Relaxed surfaces of PdAsTl (P4/nmm)

Miller indices refer to the conventional cell with roughly a = 4.3 Å, c = 7.3 Å. A slab's termination, or an adsorbate's site, needn't be the most stable one. Unless it was free, the lattice is the bulk crystal's, which may come from another functional.

A (001) slab (2 As, 2 Pd and 2 Tl atoms), relaxed in RPBE:
6
Lattice="4.3645 0 0 0 4.3645 0 0 0 19.5403" pbc="T T F"
Tl 0 2.182 7.166
As 2.182 0 8.477
Pd 0 0 9.77
Pd 2.182 2.182 9.77
As 0 2.182 11.063
Tl 2.182 0 12.375

A (001) slab with O added as an adsorbate (4 As, 1 O, 4 Pd and 4 Tl atoms), relaxed in RPBE with the first 8 atoms held:
13
Lattice="4.3645 4.3645 0 -4.3645 4.3645 0 0 0 19.5403" pbc="T T F"
Tl 0 2.182 5.916
Tl 0 6.547 5.916
As -2.182 4.365 7.227
As 2.182 4.365 7.227
Pd 0 0 8.52
Pd -2.182 2.182 8.52
Pd 2.182 2.182 8.52
Pd 0 4.365 8.52
As -0.002 2.184 9.784
As 0.001 6.546 9.831
Tl -2.164 4.346 11.346
Tl 2.185 4.362 11.337
O -0.054 2.237 11.524

A (001) slab with OH added as an adsorbate (4 As, 1 H, 1 O, 4 Pd and 4 Tl atoms), relaxed in RPBE with the first 8 atoms held:
14
Lattice="4.3645 4.3645 0 -4.3645 4.3645 0 0 0 19.5403" pbc="T T F"
Tl 0 2.182 5.916
Tl 0 6.547 5.916
As -2.182 4.365 7.227
As 2.182 4.365 7.227
Pd 0 0 8.52
Pd -2.182 2.182 8.52
Pd 2.182 2.182 8.52
Pd 0 4.365 8.52
As -0.004 2.182 9.761
As 0.006 6.547 9.757
Tl 2.21 4.191 11.652
Tl -2.155 4.538 11.652
O -1.932 6.547 13.039
H 1.956 2.182 13.886

A (001) slab with OH added as an adsorbate (4 As, 1 H, 1 O, 4 Pd and 4 Tl atoms), relaxed in RPBE with the first 8 atoms held:
14
Lattice="4.3645 4.3645 0 -4.3645 4.3645 0 0 0 19.5403" pbc="T T F"
Tl 0 2.182 5.916
Tl 0 6.547 5.916
As -2.182 4.365 7.227
As 2.182 4.365 7.227
Pd 0 0 8.52
Pd -2.182 2.182 8.52
Pd 2.182 2.182 8.52
Pd 0 4.365 8.52
As -0.006 2.189 9.716
As 0 6.547 9.808
Tl 2.208 4.338 11.434
Tl -2.365 4.547 11.901
O 0.488 1.694 12.863
H 0.51 1.672 13.835

A (001) slab (4 As, 4 Pd and 4 Tl atoms), relaxed in RPBE with the first 8 atoms held:
12
Lattice="4.3645 4.3645 0 -4.3645 4.3645 0 0 0 19.5403" pbc="T T F"
Tl 0 2.182 5.916
Tl 0 6.547 5.916
As -2.182 4.365 7.227
As 2.182 4.365 7.227
Pd 0 0 8.52
Pd -2.182 2.182 8.52
Pd 2.182 2.182 8.52
Pd 0 4.365 8.52
As -0.003 2.182 9.809
As 0.006 6.547 9.809
Tl 2.189 4.343 11.136
Tl -2.175 4.386 11.136
